Relaxed structures from a DFT study of Ti on Ge's site at the intrinsic stacking fault on (111) in Ge (Fd-3m)

They can include metastable forms, forms that only their symmetry keeps from distorting, and reference structures, such as a clean host or a free molecule. Many lattices were held, and may come from another functional. Learned potentials proposed many of the starting structures, and made any amorphous part.

A periodic cell with the fault and a point defect at one site (191 Ge and 1 Ti atoms), relaxed in r2SCAN:
192
Lattice="12.0491 -6.9566 0 0 13.9131 0 0 0 26.2725" pbc="T T T"
Ge 6.021 -3.477 2.435
Ge 10.04 -3.479 2.437
Ge 0 -0.001 2.438
Ge 4.017 0 2.436
Ge 8.033 -0.001 2.441
Ge 2.009 3.478 2.437
Ge 6.028 3.48 2.436
Ge 10.041 3.477 2.438
Ge 0 6.952 2.437
Ge 4.016 6.956 2.441
Ge 8.033 6.956 2.437
Ge 2.008 10.433 2.437
Ge 8.03 -4.636 3.25
Ge 2.01 -1.16 3.255
Ge 6.024 -1.159 3.258
Ge 10.041 -1.161 3.259
Ge 0.001 2.32 3.255
Ge 4.021 2.321 3.25
Ge 8.034 2.319 3.259
Ge 2.009 5.795 3.258
Ge 6.026 5.798 3.258
Ge 10.041 5.797 3.255
Ge 0.001 9.271 3.251
Ge 4.016 9.276 3.258
Ge 8.025 -4.634 5.708
Ge 2.009 -1.161 5.713
Ge 6.023 -1.159 5.718
Ge 10.041 -1.162 5.719
Ge 0.001 2.319 5.714
Ge 4.024 2.323 5.707
Ge 8.034 2.32 5.719
Ge 2.008 5.794 5.718
Ge 6.026 5.798 5.718
Ge 10.041 5.796 5.714
Ge 0 9.266 5.708
Ge 4.014 9.276 5.718
Ge 10.034 -5.792 6.517
Ge 4.016 -2.318 6.539
Ge 8.031 -2.318 6.535
Ge 2.018 1.164 6.517
Ge 6.027 1.161 6.535
Ge 10.041 1.157 6.535
Ge 0 4.635 6.54
Ge 4.019 4.639 6.535
Ge 8.035 4.639 6.539
Ge 2.008 8.113 6.535
Ge 6.023 8.118 6.534
Ge 0.001 11.584 6.518
Ge 4.014 -2.319 8.998
Ge 8.03 -2.32 8.992
Ge 2.015 1.163 8.972
Ge 6.024 1.161 8.992
Ge 10.041 1.157 8.993
Ge -0.001 4.635 8.999
Ge 4.016 4.637 8.992
Ge 8.034 4.638 8.999
Ge 2.005 8.114 8.992
Ge 6.023 8.117 8.992
Ge 10.032 8.119 8.972
Ge -0.001 11.583 8.973
Ge 6.023 -3.478 9.818
Ge 10.037 -3.481 9.816
Ge 4.017 0.004 9.816
Ge 8.032 0 9.814
Ge 2.011 3.476 9.816
Ge 6.025 3.48 9.818
Ge 10.044 3.475 9.817
Ge -0.001 6.955 9.818
Ge 4.016 6.957 9.814
Ge 8.032 6.96 9.816
Ge 2.005 10.431 9.816
Ge -0.001 13.912 9.78
Ge 6.022 -3.476 12.293
Ge 10.024 -3.46 12.293
Ti 0.003 0.001 12.298
Ge 4.042 0.005 12.292
Ge 8.034 0 12.286
Ge 2.025 3.497 12.293
Ge 6.027 3.48 12.293
Ge 10.034 3.455 12.293
Ge 0.001 6.953 12.294
Ge 4.018 6.957 12.286
Ge 8.009 6.96 12.292
Ge 2.016 10.41 12.293
Ge 9.988 -5.767 13.143
Ge 4.013 -2.318 13.12
Ge 8.021 -2.305 13.123
Ge 10.037 1.142 13.123
Ge 2.065 1.192 13.144
Ge 6.043 1.164 13.122
Ge -0.001 4.634 13.121
Ge 8.035 4.638 13.121
Ge 4.029 4.651 13.122
Ge 2.015 8.097 13.123
Ge 6.009 8.122 13.122
Ge 0 11.533 13.143
Ge 10.019 -5.785 15.609
Ge 4.018 -2.319 15.597
Ge 8.032 -2.316 15.598
Ge 2.033 1.173 15.609
Ge 6.028 1.161 15.598
Ge 10.04 1.157 15.598
Ge 0.001 4.638 15.598
Ge 4.019 4.64 15.598
Ge 8.034 4.638 15.598
Ge 2.009 8.113 15.598
Ge 6.022 8.116 15.597
Ge 0.001 11.567 15.609
Ge 6.027 -3.478 16.421
Ge 10.042 -3.469 16.429
Ge 0.002 0 16.398
Ge 4.028 -0.004 16.429
Ge 8.034 0.001 16.422
Ge 2.011 3.488 16.43
Ge 6.026 3.48 16.421
Ge 10.035 3.473 16.43
Ge 0.001 6.957 16.421
Ge 4.018 6.957 16.421
Ge 8.025 6.953 16.429
Ge 2.018 10.43 16.429
Ge 6.026 -3.479 18.878
Ge 10.042 -3.476 18.884
Ge 0.001 -0.001 18.862
Ge 4.02 -0.003 18.884
Ge 8.034 0 18.879
Ge 2.008 3.481 18.884
Ge 6.024 3.477 18.878
Ge 10.038 3.476 18.884
Ge 0.001 6.957 18.879
Ge 4.016 6.956 18.879
Ge 8.03 6.954 18.884
Ge 2.012 10.433 18.884
Ge 8.034 -4.638 19.697
Ge 2.007 -1.158 19.694
Ge 6.029 -1.161 19.7
Ge 10.042 -1.157 19.7
Ge 0.001 2.315 19.694
Ge 4.017 2.319 19.697
Ge 8.031 2.317 19.7
Ge 2.009 5.8 19.7
Ge 6.023 5.795 19.699
Ge 10.045 5.799 19.693
Ge 0.001 9.275 19.698
Ge 4.02 9.274 19.699
Ge 8.032 -4.638 22.156
Ge 2.007 -1.16 22.153
Ge 6.026 -1.16 22.158
Ge 10.041 -1.159 22.158
Ge 0 2.317 22.154
Ge 4.017 2.318 22.157
Ge 8.032 2.317 22.159
Ge 2.009 5.798 22.158
Ge 6.024 5.796 22.158
Ge 10.042 5.797 22.153
Ge 0 9.274 22.157
Ge 4.017 9.274 22.157
Ge 10.041 -5.798 22.974
Ge 4.016 -2.319 22.972
Ge 8.034 -2.319 22.976
Ge 2.009 1.159 22.974
Ge 6.025 1.159 22.977
Ge 10.042 1.16 22.977
Ge 0.001 4.636 22.973
Ge 4.017 4.637 22.976
Ge 8.034 4.638 22.972
Ge 2.009 8.116 22.977
Ge 6.025 8.115 22.976
Ge 0.001 11.594 22.974
Ge 10.04 -5.798 25.433
Ge 4.015 -2.319 25.431
Ge 8.032 -2.319 25.434
Ge 2.008 1.159 25.432
Ge 6.025 1.159 25.435
Ge 10.041 1.158 25.435
Ge 0 4.635 25.431
Ge 4.017 4.637 25.434
Ge 8.034 4.638 25.431
Ge 2.008 8.115 25.435
Ge 6.024 8.115 25.434
Ge 0 11.593 25.433
Ge 6.023 -3.478 26.25
Ge 6.027 3.479 26.25
Ge 10.041 -3.479 26.251
Ge 0 0 26.252
Ge 4.017 -0.001 26.251
Ge 8.033 -0.001 26.255
Ge 2.009 3.478 26.251
Ge 10.041 3.478 26.252
Ge 0.001 6.954 26.251
Ge 4.017 6.956 26.254
Ge 8.033 6.956 26.251
Ge 2.009 10.434 26.251

A periodic cell with the fault and a point defect at one site (191 Ge and 1 Ti atoms), relaxed in r2SCAN:
192
Lattice="12.0491 -6.9566 0 0 13.9131 0 0 0 26.2725" pbc="T T T"
Ge 6.019 -3.474 2.431
Ge 10.042 -3.478 2.437
Ge 0.001 0 2.44
Ge 4.017 0.001 2.436
Ge 8.034 0 2.438
Ge 2.009 3.478 2.436
Ge 6.032 3.482 2.43
Ge 10.042 3.478 2.437
Ge 0.001 6.95 2.43
Ge 4.017 6.957 2.438
Ge 8.033 6.957 2.437
Ge 2.009 10.435 2.437
Ge 8.027 -4.633 3.244
Ge 4.025 2.324 3.243
Ge 0.002 9.268 3.244
Ge 2.01 -1.159 3.259
Ge 6.025 -1.158 3.256
Ge 10.042 -1.16 3.256
Ge 0.001 2.32 3.259
Ge 8.036 2.319 3.257
Ge 2.01 5.796 3.256
Ge 6.026 5.799 3.257
Ge 10.042 5.797 3.259
Ge 4.017 9.276 3.257
Ge 8.02 -4.63 5.698
Ge 2.008 -1.159 5.718
Ge 6.023 -1.159 5.717
Ge 10.042 -1.161 5.716
Ge 0 2.318 5.718
Ge 4.03 2.326 5.697
Ge 8.034 2.32 5.717
Ge 2.008 5.795 5.716
Ge 6.026 5.797 5.717
Ge 10.041 5.797 5.718
Ge 0.001 9.26 5.698
Ge 4.016 9.276 5.717
Ge 10.023 -5.786 6.518
Ge 4.016 -2.318 6.538
Ge 8.032 -2.317 6.534
Ge 2.027 1.171 6.518
Ge 6.027 1.16 6.534
Ge 10.042 1.158 6.535
Ge 0.001 4.637 6.538
Ge 4.019 4.639 6.534
Ge 8.034 4.638 6.538
Ge 2.01 8.114 6.534
Ge 6.024 8.117 6.535
Ge 0.001 11.574 6.519
Ge 9.996 -5.772 8.972
Ge 4.013 -2.318 8.996
Ge 8.021 -2.307 8.992
Ge 10.039 1.144 8.993
Ge 2.053 1.185 8.972
Ge 6.04 1.164 8.993
Ge -0.001 4.634 8.996
Ge 4.028 4.648 8.993
Ge 8.034 4.638 8.997
Ge 2.012 8.1 8.992
Ge 6.01 8.122 8.993
Ge -0.001 11.543 8.972
Ge 6.022 -3.476 9.819
Ge 10.025 -3.463 9.816
Ti 0 0 9.845
Ge 4.037 0.006 9.816
Ge 8.033 0 9.821
Ge 2.024 3.493 9.816
Ge 6.026 3.479 9.819
Ge 10.035 3.458 9.817
Ge 0.001 6.952 9.819
Ge 4.017 6.957 9.821
Ge 8.012 6.961 9.817
Ge 2.013 10.413 9.816
Ge 6.023 -3.478 12.295
Ge 10.037 -3.48 12.294
Ge -0.001 0 12.349
Ge 4.016 0.004 12.294
Ge 8.032 -0.001 12.294
Ge 2.012 3.477 12.294
Ge 6.026 3.478 12.295
Ge 10.043 3.475 12.294
Ge 0 6.954 12.295
Ge 4.016 6.956 12.294
Ge 8.032 6.96 12.294
Ge 2.005 10.433 12.294
Ge 8.031 -2.32 13.121
Ge 2.018 1.165 13.146
Ge 6.024 1.159 13.121
Ge 10.04 1.157 13.121
Ge -0.001 4.634 13.117
Ge 4.016 4.637 13.121
Ge 8.033 4.638 13.118
Ge 12.048 4.624 13.147
Ge 2.006 8.115 13.121
Ge 6.023 8.116 13.121
Ge 10.028 8.122 13.147
Ge 4.013 11.595 13.117
Ge 10.031 -5.792 15.619
Ge 4.015 -2.319 15.596
Ge 8.032 -2.319 15.598
Ge 2.017 1.164 15.618
Ge 6.026 1.159 15.598
Ge 10.041 1.157 15.597
Ge 0 4.636 15.596
Ge 4.018 4.639 15.598
Ge 8.034 4.638 15.596
Ge 2.008 8.114 15.598
Ge 6.023 8.116 15.598
Ge 0 11.583 15.619
Ge 6.024 -3.478 16.419
Ge 10.041 -3.472 16.428
Ge 0.001 0 16.42
Ge 4.023 -0.002 16.427
Ge 8.034 0 16.421
Ge 2.01 3.485 16.427
Ge 6.026 3.479 16.419
Ge 10.036 3.474 16.428
Ge 0.001 6.956 16.419
Ge 4.017 6.957 16.421
Ge 8.027 6.954 16.428
Ge 2.014 10.431 16.427
Ge 6.025 -3.479 18.877
Ge 10.041 -3.476 18.883
Ge 0 -0.001 18.876
Ge 4.018 -0.003 18.882
Ge 8.033 -0.001 18.878
Ge 2.007 3.481 18.882
Ge 6.024 3.478 18.877
Ge 10.037 3.477 18.883
Ge 0 6.956 18.877
Ge 4.016 6.956 18.878
Ge 8.03 6.954 18.883
Ge 2.011 10.433 18.882
Ge 8.033 -4.638 19.696
Ge 2.008 -1.159 19.696
Ge 6.027 -1.161 19.698
Ge 10.041 -1.157 19.698
Ge 0 2.318 19.696
Ge 4.016 2.318 19.695
Ge 8.03 2.317 19.699
Ge 2.008 5.8 19.698
Ge 6.022 5.795 19.699
Ge 10.042 5.797 19.696
Ge 0 9.276 19.695
Ge 4.019 9.274 19.699
Ge 8.033 -4.638 22.155
Ge 2.008 -1.16 22.155
Ge 6.026 -1.161 22.156
Ge 10.041 -1.158 22.156
Ge 0 2.318 22.155
Ge 4.017 2.318 22.155
Ge 8.032 2.318 22.157
Ge 2.009 5.798 22.156
Ge 6.024 5.796 22.157
Ge 10.042 5.797 22.155
Ge 0 9.275 22.155
Ge 4.018 9.274 22.156
Ge 10.042 -5.797 22.974
Ge 4.017 -2.318 22.971
Ge 8.035 -2.319 22.975
Ge 2.009 1.159 22.974
Ge 6.024 1.159 22.974
Ge 10.041 1.16 22.974
Ge 0.001 4.637 22.971
Ge 4.016 4.637 22.975
Ge 8.034 4.638 22.972
Ge 2.009 8.117 22.974
Ge 6.026 8.115 22.975
Ge 0.001 11.594 22.974
Ge 10.042 -5.797 25.433
Ge 4.015 -2.318 25.429
Ge 8.034 -2.319 25.433
Ge 2.009 1.159 25.433
Ge 6.025 1.159 25.433
Ge 10.042 1.16 25.433
Ge 0.001 4.635 25.428
Ge 4.017 4.638 25.433
Ge 8.036 4.639 25.429
Ge 2.009 8.116 25.433
Ge 6.025 8.116 25.433
Ge 0.001 11.594 25.433
Ge 6.023 -3.476 26.246
Ge 6.029 3.48 26.246
Ge 0.001 6.954 26.246
Ge 10.043 -3.478 26.251
Ge 0.001 0 26.253
Ge 4.018 0 26.251
Ge 8.034 0 26.251
Ge 2.009 3.479 26.251
Ge 10.042 3.479 26.251
Ge 4.017 6.957 26.251
Ge 8.034 6.957 26.251
Ge 2.01 10.435 26.251

A periodic cell with the fault and a point defect at one site (191 Ge and 1 Ti atoms), relaxed in r2SCAN:
192
Lattice="12.0491 -6.9566 0 0 13.9131 0 0 0 26.2725" pbc="T T T"
Ge 6.023 -3.478 2.438
Ge 10.034 -3.474 2.431
Ge -0.001 0 2.438
Ge 4.017 0 2.438
Ge 8.031 0.001 2.438
Ge 2.008 3.479 2.437
Ge 6.032 3.483 2.43
Ge 10.043 3.479 2.438
Ge 0 6.955 2.438
Ge 4.016 6.955 2.438
Ge 8.034 6.958 2.438
Ge 2.008 10.427 2.43
Ge 12.042 -4.633 3.244
Ge 4.025 2.324 3.243
Ge 2.009 12.745 3.244
Ge 8.032 -4.636 3.256
Ge 6.025 -1.159 3.259
Ge 10.04 -1.158 3.256
Ge 8.035 2.32 3.256
Ge 2.009 5.798 3.259
Ge 6.027 5.798 3.256
Ge 10.041 5.797 3.259
Ge 0.001 9.274 3.256
Ge 4.017 9.274 3.256
Ge 8.033 -4.637 5.716
Ge 12.045 -4.636 5.701
Ge 6.024 -1.159 5.719
Ge 10.041 -1.161 5.716
Ge 4.019 2.321 5.7
Ge 8.031 2.319 5.716
Ge 2.008 5.797 5.719
Ge 6.024 5.795 5.716
Ge 10.041 5.797 5.719
Ge 0.001 9.275 5.716
Ge 4.015 9.276 5.716
Ge 2.008 12.749 5.701
Ge 10.041 -5.796 6.536
Ge 4.017 -2.319 6.536
Ge 8.033 -2.319 6.537
Ge 2.008 1.159 6.508
Ge 6.024 1.161 6.536
Ge 10.041 1.16 6.532
Ge 0 4.638 6.536
Ge 4.017 4.637 6.536
Ge 8.033 4.638 6.536
Ge 2.009 8.117 6.537
Ge 6.024 8.116 6.532
Ge 0.001 11.594 6.535
Ge 8.037 -2.321 8.995
Ge 12.04 -2.291 8.996
Ti 2.008 1.159 9.041
Ge 6.053 1.155 8.996
Ge 10.041 1.159 8.988
Ge 8.031 4.636 8.994
Ge 12.031 4.615 8.995
Ge 4.027 4.664 8.996
Ge 2.008 8.12 8.994
Ge 6.025 8.116 8.988
Ge 10.012 8.111 8.995
Ge 4.036 11.572 8.996
Ge 10.044 -3.48 9.819
Ge 4.081 -0.037 9.839
Ge 8.052 -0.006 9.82
Ge 12.044 0.02 9.82
Ge 6.023 3.478 9.819
Ge 10.027 3.464 9.82
Ge 2.008 3.552 9.839
Ge 11.984 6.919 9.838
Ge 4.021 6.976 9.819
Ge 8.013 6.951 9.82
Ge 2.009 10.438 9.819
Ge 6.04 10.42 9.82
Ge 6.027 -3.48 12.295
Ge 10.04 -3.477 12.295
Ge 4.04 -0.013 12.305
Ge 8.036 0 12.295
Ge 2.008 3.505 12.305
Ge 6.026 3.48 12.295
Ge 10.04 3.476 12.295
Ge 12.026 6.943 12.304
Ge 0 6.959 12.295
Ge 4.018 6.96 12.295
Ge 8.03 6.956 12.295
Ge 2.009 10.433 12.295
Ge 8.032 -2.318 13.122
Ge 12.04 -2.314 13.13
Ge 2.007 1.159 13.097
Ge 6.032 1.164 13.13
Ge 10.04 1.159 13.122
Ge 4.024 4.643 13.129
Ge 8.033 4.638 13.123
Ge 2.008 8.115 13.122
Ge 6.024 8.116 13.122
Ge 10.031 8.12 13.13
Ge -0.001 11.584 13.13
Ge 4.016 11.584 13.13
Ge 10.039 -5.795 15.604
Ge 8.032 -2.318 15.598
Ge 12.047 -2.318 15.604
Ge 2.009 1.16 15.58
Ge 6.027 1.161 15.604
Ge 10.041 1.16 15.598
Ge 4.019 4.64 15.604
Ge 8.035 4.639 15.599
Ge 2.009 8.115 15.598
Ge 6.025 8.116 15.598
Ge 0 11.592 15.604
Ge 4.017 11.592 15.604
Ge 6.027 -3.479 16.422
Ge 10.039 -3.476 16.424
Ge 0.004 0.002 16.416
Ge 4.015 0.003 16.417
Ge 8.036 0.001 16.422
Ge 2.01 3.476 16.417
Ge 6.028 3.481 16.424
Ge 10.041 3.477 16.422
Ge 0.001 6.959 16.422
Ge 4.018 6.959 16.422
Ge 8.032 6.957 16.422
Ge 2.01 10.433 16.424
Ge 6.025 -3.479 18.878
Ge 10.04 -3.478 18.88
Ge 0.001 0.001 18.874
Ge 4.015 0.001 18.874
Ge 8.033 -0.001 18.878
Ge 2.008 3.477 18.874
Ge 6.025 3.478 18.879
Ge 10.04 3.478 18.878
Ge 0 6.957 18.878
Ge 4.016 6.957 18.878
Ge 8.032 6.956 18.878
Ge 2.008 10.435 18.88
Ge 8.033 -4.638 19.697
Ge 2.008 -1.158 19.695
Ge 6.024 -1.158 19.693
Ge 10.042 -1.159 19.697
Ge 0.001 2.319 19.695
Ge 4.016 2.319 19.695
Ge 8.033 2.319 19.697
Ge 2.009 5.796 19.693
Ge 6.024 5.798 19.697
Ge 10.042 5.798 19.693
Ge 0 9.276 19.697
Ge 4.017 9.276 19.697
Ge 8.032 -4.638 22.155
Ge 2.008 -1.159 22.154
Ge 6.023 -1.159 22.152
Ge 10.041 -1.159 22.155
Ge 0 2.319 22.154
Ge 4.016 2.319 22.154
Ge 8.033 2.319 22.155
Ge 2.008 5.796 22.152
Ge 6.025 5.798 22.155
Ge 10.042 5.798 22.152
Ge 0 9.275 22.155
Ge 4.016 9.275 22.155
Ge 10.041 -5.797 22.973
Ge 4.017 -2.318 22.972
Ge 8.032 -2.318 22.972
Ge 2.009 1.16 22.974
Ge 6.025 1.16 22.973
Ge 10.041 1.16 22.975
Ge 0.001 4.638 22.973
Ge 4.017 4.638 22.973
Ge 8.035 4.639 22.971
Ge 2.009 8.115 22.971
Ge 6.025 8.116 22.974
Ge 0 11.595 22.973
Ge 10.041 -5.797 25.432
Ge 4.016 -2.319 25.431
Ge 8.03 -2.317 25.43
Ge 2.008 1.159 25.433
Ge 6.025 1.16 25.431
Ge 10.041 1.16 25.433
Ge 0 4.638 25.431
Ge 4.016 4.638 25.431
Ge 8.036 4.64 25.429
Ge 2.008 8.112 25.43
Ge 6.025 8.116 25.433
Ge 0 11.594 25.432
Ge 10.039 -3.476 26.246
Ge 6.028 3.48 26.245
Ge 2.009 10.432 26.245
Ge 6.024 -3.478 26.251
Ge 0 0 26.251
Ge 4.017 0 26.251
Ge 8.033 0.001 26.252
Ge 2.009 3.479 26.251
Ge 10.042 3.479 26.252
Ge 0 6.956 26.251
Ge 4.017 6.956 26.252
Ge 8.033 6.957 26.252

A periodic cell with the fault and a point defect at one site (191 Ge and 1 Ti atoms), relaxed in r2SCAN:
192
Lattice="12.0491 -6.9566 0 0 13.9131 0 0 0 26.2725" pbc="T T T"
Ge 6.029 -3.48 2.438
Ge 10.035 -3.454 2.443
Ti 0.003 -0.001 2.438
Ge 4.04 -0.004 2.442
Ge 8.032 0.001 2.435
Ge 2.015 3.501 2.443
Ge 6.022 3.478 2.438
Ge 10.025 3.462 2.442
Ge 0 6.961 2.438
Ge 4.017 6.958 2.435
Ge 8.01 6.951 2.442
Ge 2.025 10.417 2.441
Ge 8.037 -4.639 3.259
Ge 2.06 -1.188 3.282
Ge 6.04 -1.165 3.261
Ge 10.036 -1.141 3.261
Ge 4.015 2.319 3.259
Ge 8.02 2.309 3.261
Ge 0 2.375 3.281
Ge 2.012 5.815 3.26
Ge 6.009 5.792 3.262
Ge 9.992 5.77 3.281
Ge 0 9.279 3.259
Ge 4.029 9.265 3.262
Ge 8.032 -4.637 5.719
Ge 2.025 -1.168 5.739
Ge 6.026 -1.16 5.722
Ge 10.04 -1.156 5.721
Ge 0 2.341 5.736
Ge 4.016 2.319 5.719
Ge 8.031 2.318 5.722
Ge 2.009 5.8 5.721
Ge 6.022 5.797 5.722
Ge 10.023 5.789 5.737
Ge 0 9.278 5.719
Ge 4.018 9.275 5.722
Ge 10.042 -5.795 6.537
Ge 8.035 -2.318 6.54
Ge 2.008 1.162 6.538
Ge 6.024 1.16 6.54
Ge 10.042 1.163 6.539
Ge 4.016 4.638 6.539
Ge 2.008 8.119 6.539
Ge 6.026 8.116 6.54
Ge 0 11.597 6.538
Ge 4.03 -2.325 6.556
Ge 8.02 4.631 6.557
Ge 0.001 4.655 6.556
Ge 10.039 -5.797 8.995
Ge 4.02 -2.322 9.009
Ge 8.032 -2.318 8.997
Ge 12.048 -2.312 9.008
Ge 2.007 1.16 8.995
Ge 6.023 1.159 8.997
Ge 10.039 1.161 8.997
Ge 4.014 4.638 8.997
Ge 8.026 4.635 9.009
Ge 12.048 4.639 8.995
Ge 2.008 8.117 8.997
Ge 6.024 8.116 8.997
Ge 6.029 -3.48 9.825
Ge 10.04 -3.477 9.82
Ge -0.001 0.002 9.818
Ge 4.016 0.001 9.82
Ge 8.033 0.001 9.819
Ge 2.008 3.48 9.82
Ge 6.019 3.476 9.825
Ge 10.04 3.479 9.82
Ge 0 6.964 9.825
Ge 4.016 6.958 9.819
Ge 8.032 6.958 9.821
Ge 2.007 10.436 9.821
Ge 6.027 -3.478 12.299
Ge 10.041 -3.477 12.295
Ge 0 0.001 12.294
Ge 4.017 0.002 12.295
Ge 8.033 0.001 12.295
Ge 2.009 3.479 12.295
Ge 6.023 3.478 12.299
Ge 10.042 3.48 12.295
Ge 0 6.96 12.298
Ge 4.017 6.958 12.295
Ge 8.033 6.959 12.296
Ge 2.008 10.436 12.296
Ge 10.04 -5.797 13.121
Ge 4.016 -2.318 13.12
Ge 8.033 -2.317 13.122
Ge 2.007 1.16 13.121
Ge 6.024 1.159 13.122
Ge 10.039 1.161 13.122
Ge -0.001 4.639 13.118
Ge 4.015 4.639 13.122
Ge 8.032 4.639 13.119
Ge 2.008 8.117 13.122
Ge 6.024 8.116 13.123
Ge -0.001 11.595 13.121
Ge 10.041 -5.796 15.597
Ge 4.016 -2.317 15.595
Ge 8.033 -2.317 15.597
Ge 2.008 1.16 15.597
Ge 6.025 1.16 15.597
Ge 10.04 1.16 15.596
Ge 0 4.638 15.593
Ge 4.016 4.64 15.597
Ge 8.034 4.64 15.594
Ge 2.009 8.117 15.597
Ge 6.024 8.117 15.598
Ge 0 11.595 15.597
Ge 6.024 -3.476 16.416
Ge 10.042 -3.476 16.417
Ge 0.001 0.001 16.419
Ge 4.018 0.001 16.418
Ge 8.034 0.002 16.419
Ge 2.009 3.48 16.417
Ge 6.027 3.481 16.415
Ge 10.041 3.479 16.418
Ge 0.001 6.956 16.415
Ge 4.017 6.958 16.42
Ge 8.033 6.958 16.418
Ge 2.01 10.436 16.418
Ge 6.021 -3.475 18.872
Ge 10.04 -3.477 18.874
Ge 0 0.001 18.875
Ge 4.017 0.001 18.874
Ge 8.033 0.001 18.876
Ge 2.008 3.479 18.873
Ge 6.028 3.481 18.871
Ge 10.041 3.479 18.874
Ge 0 6.953 18.871
Ge 4.016 6.957 18.876
Ge 8.032 6.958 18.874
Ge 2.008 10.435 18.874
Ge 8.029 -4.634 19.686
Ge 2.009 -1.159 19.692
Ge 6.025 -1.158 19.694
Ge 10.041 -1.159 19.693
Ge 0 2.321 19.692
Ge 4.021 2.322 19.685
Ge 8.034 2.32 19.693
Ge 2.008 5.797 19.693
Ge 6.025 5.799 19.694
Ge 10.04 5.798 19.692
Ge 0 9.272 19.686
Ge 4.016 9.276 19.694
Ge 8.023 -4.632 22.144
Ge 4.026 2.325 22.142
Ge 0 9.267 22.143
Ge 2.009 -1.159 22.151
Ge 6.023 -1.158 22.153
Ge 10.04 -1.16 22.152
Ge -0.001 2.322 22.15
Ge 8.035 2.32 22.152
Ge 2.009 5.796 22.152
Ge 6.025 5.799 22.153
Ge 10.039 5.798 22.151
Ge 4.014 9.277 22.153
Ge 10.032 -5.79 22.953
Ge 4.017 -2.318 22.973
Ge 8.032 -2.316 22.972
Ge 2.018 1.167 22.951
Ge 6.027 1.162 22.971
Ge 10.042 1.159 22.971
Ge 0 4.64 22.974
Ge 4.018 4.64 22.971
Ge 8.033 4.638 22.973
Ge 2.008 8.115 22.971
Ge 6.023 8.118 22.971
Ge 0 11.585 22.952
Ge 10.03 -5.79 25.408
Ge 4.015 -2.318 25.433
Ge 8.032 -2.32 25.432
Ge 2.016 1.165 25.406
Ge 6.023 1.16 25.431
Ge 10.042 1.16 25.431
Ge 0 4.637 25.433
Ge 4.016 4.636 25.431
Ge 8.033 4.638 25.433
Ge 2.008 8.117 25.431
Ge 6.025 8.116 25.431
Ge -0.001 11.584 25.407
Ge 0 0.001 26.188
Ge 8.034 0.001 26.249
Ge 4.016 6.956 26.249
Ge 6.024 -3.478 26.251
Ge 10.041 -3.477 26.253
Ge 4.016 0.002 26.251
Ge 2.009 3.479 26.252
Ge 6.026 3.479 26.251
Ge 10.041 3.479 26.252
Ge 0.001 6.957 26.251
Ge 8.033 6.957 26.252
Ge 2.008 10.435 26.251
